Relaxed structures: P-3m1 MgBr2(0001) on F-43m GaP(110)

10 cells of MgBr2(0001) on 6 of GaP(110), with [1-100] along [1-1-2]; the film is strained by +0.5% and −1.5% in the plane and +0.8% along its normal. The learned potential PET-MAD placed the film on the substrate, for up to three pairs of terminations. DFT then relaxed up to 6 Å on each side of the interface, with the rest of the substrate held and the rest of the film rigid, and the same atoms of each slab alone.

The interface (60 Br, 60 Ga, 30 Mg and 60 P atoms), relaxed in r2SCAN+rVV10:
210
Lattice="3.8427 5.4344 0 -15.3709 10.8689 0 0 0 50.4" pbc="T T F"
P -0.006 1.202 6.875
P -7.692 6.637 6.875
P -3.849 6.637 6.875
P -0.006 6.637 6.875
P -11.534 12.071 6.875
P -7.692 12.071 6.875
Ga -1.927 2.338 7.475
Ga -9.613 7.773 7.475
Ga -5.77 7.773 7.475
Ga -1.927 7.773 7.475
Ga -13.455 13.207 7.475
Ga -9.613 13.207 7.475
Ga 0 0.001 8.924
Ga -7.686 5.435 8.924
Ga -3.843 5.435 8.924
Ga -0.001 5.435 8.924
Ga -11.529 10.87 8.924
Ga -7.686 10.87 8.924
P -5.766 4.078 9.01
P -1.923 4.078 9.01
P 1.919 4.078 9.01
P -13.452 9.512 9.01
P -9.609 9.512 9.01
P -5.766 9.512 9.01
P -0.001 1.336 10.902
Ga -1.92 2.704 10.939
P -7.686 6.77 10.902
P -3.843 6.77 10.902
P -0.001 6.77 10.902
Ga -9.606 8.138 10.939
Ga -5.763 8.138 10.939
Ga -1.92 8.138 10.939
P -11.529 12.204 10.902
P -7.686 12.204 10.902
Ga -13.448 13.572 10.939
Ga -9.606 13.572 10.939
Ga 0 0 12.838
P -5.764 4.076 12.838
P -1.921 4.076 12.838
P 1.921 4.076 12.838
Ga -7.685 5.434 12.838
Ga -3.843 5.434 12.838
Ga 0 5.434 12.838
P -13.45 9.51 12.838
P -9.607 9.51 12.838
P -5.764 9.51 12.838
Ga -11.528 10.869 12.838
Ga -7.685 10.869 12.838
P 0 1.359 14.759
Ga -1.921 2.717 14.759
Ga 1.921 2.717 14.759
P -7.685 6.793 14.759
P -3.843 6.793 14.759
P 0 6.793 14.759
Ga -9.607 8.152 14.759
Ga -5.764 8.152 14.759
Ga -1.921 8.152 14.759
P -11.528 12.227 14.759
P -7.685 12.227 14.759
Ga -9.607 13.586 14.759
Ga 0 0 16.68
P -5.764 4.076 16.68
P -1.921 4.076 16.68
P 1.921 4.076 16.68
Ga -7.685 5.434 16.68
Ga -3.843 5.434 16.68
Ga 0 5.434 16.68
P -13.45 9.51 16.68
P -9.607 9.51 16.68
P -5.764 9.51 16.68
Ga -11.528 10.869 16.68
Ga -7.685 10.869 16.68
P 0 1.359 18.602
Ga -1.921 2.717 18.602
Ga 1.921 2.717 18.602
P -7.685 6.793 18.602
P -3.843 6.793 18.602
P 0 6.793 18.602
Ga -9.607 8.152 18.602
Ga -5.764 8.152 18.602
Ga -1.921 8.152 18.602
P -11.528 12.227 18.602
P -7.685 12.227 18.602
Ga -9.607 13.586 18.602
P -1.92 4.056 20.537
P 1.923 4.056 20.54
Ga -3.842 5.423 20.505
Ga 0.002 5.423 20.506
P -9.609 9.491 20.535
P -5.765 9.487 20.542
P -1.921 9.492 20.535
Ga -11.53 10.858 20.506
Ga -7.686 10.855 20.505
Ga -3.845 10.855 20.506
P -9.607 14.923 20.54
Ga -11.526 16.291 20.505
P 0.006 1.367 22.435
P -7.691 6.8 22.436
P -3.838 6.803 22.436
P 0.003 6.798 22.439
P -11.529 12.239 22.437
P -7.689 12.229 22.439
Ga -1.917 2.724 22.509
Ga 1.924 2.733 22.519
Ga -9.614 8.159 22.507
Ga -5.767 8.158 22.521
Ga -1.917 8.163 22.508
Ga -9.606 13.597 22.519
Ga -3.831 5.058 23.96
Ga 0.004 5.056 23.971
Ga -11.534 10.497 23.965
Ga -7.69 10.486 23.971
Ga -3.849 10.492 23.967
Ga -11.525 15.931 23.965
P -1.916 9.363 24.547
P -1.915 3.906 24.56
P 1.928 3.924 24.57
P -9.619 9.349 24.551
P -5.768 9.346 24.573
P -9.607 14.789 24.566
Br -11.719 11.316 27.805
Br 0.52 2.618 27.86
Br 0.899 6.435 27.885
Br -8.231 12.931 27.853
Br -11.367 15.131 27.851
Br -2.549 4.825 27.991
Br -5.567 6.966 27.987
Br -2.135 8.599 28.042
Br -8.588 9.141 27.962
Br -5.153 10.788 27.979
Mg -13.919 11.5 29.342
Mg -10.44 13.13 29.325
Mg -1.626 2.789 29.408
Mg 1.828 4.426 29.358
Mg -10.82 9.329 29.36
Mg -7.36 10.973 29.445
Mg -4.697 4.979 29.528
Mg -1.238 6.602 29.499
Mg -7.741 7.159 29.498
Mg -4.301 8.779 29.514
Br -13.014 9.508 30.842
Br -12.625 13.292 30.844
Br -0.717 0.783 30.881
Br -0.312 4.58 30.926
Br -9.96 7.363 30.945
Br -9.581 11.161 30.885
Br -3.764 2.956 30.983
Br -6.873 5.17 31.025
Br -3.411 6.779 31.03
Br -6.481 8.986 30.995
Br 0.545 2.596 34.214
Br -2.53 4.77 34.214
Br 0.929 6.4 34.214
Br -5.604 6.944 34.214
Br -2.145 8.574 34.214
Br -8.678 9.118 34.214
Br -5.219 10.748 34.214
Br -11.752 11.291 34.214
Br -8.294 12.922 34.214
Br -11.368 15.095 34.214
Mg -1.635 2.775 35.719
Mg 1.824 4.406 35.719
Mg -4.709 4.949 35.719
Mg -1.25 6.579 35.719
Mg -7.783 7.123 35.719
Mg -4.325 8.753 35.719
Mg -10.857 9.297 35.719
Mg -7.399 10.927 35.719
Mg -13.931 11.47 35.719
Mg -10.473 13.101 35.719
Br -0.739 0.781 37.224
Br -3.813 2.955 37.224
Br -0.355 4.585 37.224
Br -6.887 5.129 37.224
Br -3.429 6.759 37.224
Br -9.961 7.303 37.224
Br -6.503 8.933 37.224
Br -13.035 9.476 37.224
Br -9.577 11.107 37.224
Br -12.651 13.281 37.224
Br 0.541 2.586 40.532
Br -2.533 4.76 40.532
Br 0.925 6.39 40.532
Br -5.607 6.933 40.532
Br -2.149 8.564 40.532
Br -8.681 9.107 40.532
Br -5.223 10.738 40.532
Br -11.756 11.281 40.532
Br -8.297 12.911 40.532
Br -11.371 15.085 40.532
Mg -1.64 2.766 42.037
Mg 1.819 4.396 42.037
Mg -4.714 4.94 42.037
Mg -1.255 6.57 42.037
Mg -7.788 7.114 42.037
Mg -4.33 8.744 42.037
Mg -10.862 9.287 42.037
Mg -7.404 10.918 42.037
Mg -13.937 11.461 42.037
Mg -10.478 13.091 42.037
Br -0.745 0.767 43.549
Br -3.819 2.941 43.549
Br -0.36 4.572 43.549
Br -6.893 5.115 43.549
Br -3.434 6.745 43.549
Br -9.967 7.289 43.549
Br -6.509 8.919 43.549
Br -13.041 9.463 43.549
Br -9.583 11.093 43.549
Br -12.657 13.267 43.549

The strained slab of P-3m1 MgBr2(0001) alone (60 Br and 30 Mg atoms), relaxed in r2SCAN+rVV10:
90
Lattice="3.8427 5.4344 0 -15.3709 10.8689 0 0 0 28.8" pbc="T T F"
Br 0.563 2.625 6.577
Br -2.508 4.798 6.578
Br 0.949 6.431 6.577
Br -5.587 6.971 6.578
Br -2.127 8.602 6.578
Br -8.662 9.145 6.579
Br -5.202 10.775 6.577
Br -11.733 11.319 6.576
Br -8.276 12.951 6.579
Br -11.348 15.125 6.578
Mg -1.617 2.805 8.089
Mg 1.84 4.436 8.088
Mg -4.691 4.979 8.09
Mg -1.233 6.609 8.09
Mg -7.769 7.152 8.09
Mg -4.309 8.782 8.09
Mg -10.844 9.325 8.091
Mg -7.384 10.956 8.088
Mg -13.915 11.498 8.085
Mg -10.457 13.129 8.091
Br -0.721 0.805 9.594
Br -3.795 2.979 9.596
Br -0.335 4.61 9.594
Br -6.87 5.152 9.594
Br -3.411 6.783 9.597
Br -9.949 7.327 9.595
Br -6.487 8.959 9.594
Br -13.018 9.502 9.595
Br -9.561 11.131 9.595
Br -12.632 13.305 9.592
Br 0.547 2.6 12.889
Br -2.527 4.774 12.889
Br 0.931 6.404 12.889
Br -5.601 6.948 12.889
Br -2.143 8.578 12.889
Br -8.676 9.122 12.889
Br -5.217 10.752 12.889
Br -11.75 11.295 12.889
Br -8.291 12.926 12.889
Br -11.366 15.099 12.889
Mg -1.632 2.779 14.394
Mg 1.826 4.41 14.394
Mg -4.707 4.953 14.394
Mg -1.248 6.583 14.394
Mg -7.781 7.127 14.394
Mg -4.322 8.757 14.394
Mg -10.855 9.301 14.394
Mg -7.396 10.931 14.394
Mg -13.929 11.474 14.394
Mg -10.471 13.105 14.394
Br -0.736 0.785 15.899
Br -3.811 2.959 15.899
Br -0.352 4.589 15.899
Br -6.885 5.133 15.899
Br -3.426 6.763 15.899
Br -9.959 7.307 15.899
Br -6.501 8.937 15.899
Br -13.033 9.48 15.899
Br -9.575 11.111 15.899
Br -12.649 13.284 15.899
Br 0.543 2.59 19.207
Br -2.531 4.764 19.207
Br 0.928 6.394 19.207
Br -5.605 6.937 19.207
Br -2.147 8.568 19.207
Br -8.679 9.111 19.207
Br -5.221 10.741 19.207
Br -11.753 11.285 19.207
Br -8.295 12.915 19.207
Br -11.369 15.089 19.207
Mg -1.637 2.77 20.712
Mg 1.821 4.4 20.712
Mg -4.712 4.944 20.712
Mg -1.253 6.574 20.712
Mg -7.786 7.117 20.712
Mg -4.327 8.748 20.712
Mg -10.86 9.291 20.712
Mg -7.402 10.921 20.712
Mg -13.934 11.465 20.712
Mg -10.476 13.095 20.712
Br -0.742 0.771 22.224
Br -3.817 2.945 22.224
Br -0.358 4.575 22.224
Br -6.891 5.119 22.224
Br -3.432 6.749 22.224
Br -9.965 7.293 22.224
Br -6.506 8.923 22.224
Br -13.039 9.466 22.224
Br -9.581 11.097 22.224
Br -12.655 13.271 22.224
